Relaxed surfaces of HfS3 (P21/m)

Miller indices refer to the conventional cell with roughly a = 5.1 Å, b = 3.6 Å, c = 9.2 Å, beta = 97.6°. A slab's termination, or an adsorbate's site, needn't be the most stable one. Unless it was free, the lattice is the bulk crystal's, which may come from another functional.

A (001) slab (4 Hf and 12 S atoms), relaxed in r2SCAN+rVV10:
16
Lattice="3.5956 0 0 0 5.104 0 0 0 29.7945" pbc="T T F"
S 2.697 0.808 7.522
S 2.697 2.888 7.499
Hf 0.899 1.858 9.064
S 0.899 4.408 9.966
S 2.697 1.858 10.917
Hf 2.697 4.408 11.82
S 0.899 0.354 13.361
S 0.899 3.379 13.383
S 2.697 1.725 16.412
S 2.697 4.75 16.433
Hf 0.899 0.696 17.975
S 0.899 3.246 18.878
S 2.697 0.696 19.829
Hf 2.697 3.246 20.731
S 0.899 2.216 22.295
S 0.899 4.296 22.273
